Relaxed structures from a DFT study of these cases:
- Cu on Hf's site in HfC (Fm-3m)
- Cu on C's site in HfC (Fm-3m)
- interstitial Cu in HfC (Fm-3m)
- dissolved Cu in HfC (Fm-3m)
- Cu migration by the interstitial mechanism in HfC (Fm-3m)
- Cu migration by the vacancy mechanism in HfC (Fm-3m)
- a neutral C vacancy in HfC (Fm-3m)

They can include metastable forms and reference structures, such as a clean host or a free molecule. Learned potentials proposed many of the starting structures, and made any amorphous part.

The perfect supercell (64 C and 64 Hf atoms), relaxed in r2SCAN:
128
Lattice="0 9.2818 9.2818 9.2818 0 9.2818 9.2818 9.2818 0" pbc="T T T"
C 2.317 2.32 2.32
Hf 4.637 2.32 2.32
C 4.637 4.641 2.32
Hf 6.958 4.641 2.32
C 6.957 6.961 2.32
Hf 9.278 6.961 2.32
C 9.278 9.281 2.32
Hf 11.598 9.281 2.32
C 4.637 2.32 4.64
Hf 6.957 2.32 4.64
C 2.317 4.641 4.64
Hf 4.637 4.641 4.64
C 6.958 4.641 4.64
Hf 9.278 4.641 4.64
C 4.637 6.961 4.64
Hf 6.957 6.961 4.64
C 9.278 6.961 4.64
Hf 11.598 6.961 4.64
C 6.957 9.281 4.64
Hf 9.278 9.281 4.64
C 11.598 9.281 4.64
Hf 13.919 9.281 4.64
C 9.278 11.602 4.64
Hf 11.598 11.602 4.64
C 6.957 2.32 6.96
Hf 9.278 2.32 6.96
C 4.637 4.641 6.961
Hf 6.958 4.641 6.961
C 9.278 4.641 6.96
Hf 11.598 4.641 6.96
C 2.317 6.961 6.96
Hf 4.637 6.961 6.961
C 6.957 6.961 6.96
Hf 9.278 6.961 6.961
C 11.598 6.961 6.961
Hf 13.919 6.961 6.961
C 4.637 9.282 6.96
Hf 6.957 9.281 6.96
C 9.278 9.281 6.961
Hf 11.598 9.281 6.96
C 13.919 9.281 6.961
Hf 16.239 9.281 6.96
C 6.958 11.602 6.96
Hf 9.278 11.602 6.961
C 11.598 11.602 6.96
Hf 13.919 11.602 6.961
C 9.278 13.922 6.961
Hf 11.598 13.922 6.96
C 9.278 2.32 9.281
Hf 11.598 2.32 9.281
C 6.958 4.641 9.281
Hf 9.278 4.641 9.281
C 11.598 4.641 9.281
Hf 13.919 4.641 9.281
C 4.637 6.961 9.281
Hf 6.957 6.961 9.281
C 9.278 6.961 9.281
Hf 11.598 6.961 9.281
C 13.919 6.961 9.281
Hf 16.239 6.961 9.281
C 2.317 9.281 9.281
Hf 4.637 9.281 9.281
C 6.957 9.281 9.281
Hf 9.278 9.281 9.281
C 11.598 9.282 9.281
Hf 13.919 9.282 9.281
C 16.239 9.281 9.281
Hf 18.56 9.281 9.281
C 4.637 11.602 9.281
Hf 6.958 11.602 9.281
C 9.278 11.602 9.281
Hf 11.598 11.602 9.281
C 13.919 11.602 9.281
Hf 16.239 11.602 9.281
C 6.958 13.922 9.281
Hf 9.278 13.922 9.281
C 11.598 13.922 9.281
Hf 13.919 13.922 9.281
C 9.278 16.243 9.281
Hf 11.598 16.243 9.281
C 9.278 4.641 11.601
Hf 11.598 4.641 11.601
C 6.957 6.961 11.601
Hf 9.278 6.961 11.601
C 11.598 6.961 11.601
Hf 13.919 6.961 11.601
C 4.637 9.282 11.601
Hf 6.957 9.281 11.601
C 9.278 9.281 11.601
Hf 11.598 9.281 11.601
C 13.919 9.281 11.601
Hf 16.239 9.281 11.601
C 6.958 11.602 11.601
Hf 9.278 11.602 11.601
C 11.598 11.602 11.601
Hf 13.919 11.602 11.601
C 16.239 11.602 11.601
Hf 18.56 11.602 11.601
C 9.278 13.922 11.601
Hf 11.598 13.922 11.601
C 13.919 13.922 11.601
Hf 16.239 13.922 11.601
C 11.598 16.243 11.601
Hf 13.919 16.243 11.601
C 9.278 6.961 13.922
Hf 11.598 6.961 13.922
C 6.957 9.281 13.922
Hf 9.278 9.281 13.922
C 11.598 9.281 13.922
Hf 13.919 9.281 13.922
C 9.278 11.602 13.922
Hf 11.598 11.602 13.922
C 13.919 11.602 13.922
Hf 16.239 11.602 13.922
C 11.598 13.922 13.922
Hf 13.919 13.922 13.922
C 16.239 13.922 13.922
Hf 18.56 13.922 13.922
C 13.919 16.243 13.922
Hf 16.239 16.243 13.922
C 9.278 9.281 16.242
Hf 11.598 9.281 16.242
C 11.598 11.602 16.242
Hf 13.919 11.602 16.242
C 13.919 13.922 16.242
Hf 16.239 13.922 16.242
C 16.239 16.243 16.242
Hf 18.56 16.243 16.242
